Relaxed crystal structures

Cd2Al4SnGeAs8 (P-42m), relaxed in r2SCAN+rVV10:
{"group": "P-42m", "cell": {"a": 5.837, "c": 11.467}, "sites": [["Cd", "1a", 0, 0, 0], ["Cd", "1b", 0.5, 0.5, 0.5], ["Ge", "1c", 0, 0, 0.5], ["Sn", "1d", 0.5, 0.5, 0], ["Al", "4m", 0, 0.5, 0.2558], ["As", "4n", 0.2527, 0.2527, 0.1386], ["As", "4n", 0.7631, 0.7631, 0.6267]]}

CdAl2SnAs4 (Pmn21), relaxed in r2SCAN+rVV10:
{"group": "Pmn2_1", "cell": {"a": 8.274, "b": 7.137, "c": 6.81}, "sites": [["Al", "4b", 0.2507, 0.3375, 0], ["Cd", "2a", 0, 0.8365, 0.0044], ["Sn", "2a", 0, 0.1744, 0.5007], ["As", "2a", 0, 0.1875, 0.8848], ["As", "2a", 0, 0.8239, 0.3909], ["As", "4b", 0.2505, 0.3464, 0.3614]]}
